Relaxed structures from a DFT study of gaseous Ni(CO)2; name: dicarbonylnickel

They can include metastable forms and fragments. An ion may have rearranged or come apart. Learned potentials proposed many of the starting structures.

The neutral form of Ni(CO)2 (2 C, 1 Ni and 2 O atoms, singlet), relaxed in ωB97X-D3(BJ):
5
pbc="F F F"
Ni 0.251 0.52 0.196
C -1.384 0.432 0.879
O -2.445 0.257 1.249
C 1.452 -0.295 -0.825
O 2.126 -0.914 -1.499

The cation of Ni(CO)2 (2 C, 1 Ni and 2 O atoms, charge +1, doublet), relaxed in ωB97X-D3(BJ):
5
pbc="F F F"
Ni 0 0 0
C -1.622 0.406 0.989
O -2.552 0.64 1.557
C 1.621 -0.406 -0.989
O 2.552 -0.639 -1.557

The anion of Ni(CO)2 (2 C, 1 Ni and 2 O atoms, charge -1, doublet), relaxed in ωB97X-D3(BJ):
5
pbc="F F F"
Ni -0.001 -0.002 -0.001
C -1.462 0.369 0.904
O -2.434 0.618 1.507
C 1.461 -0.37 -0.904
O 2.435 -0.615 -1.506
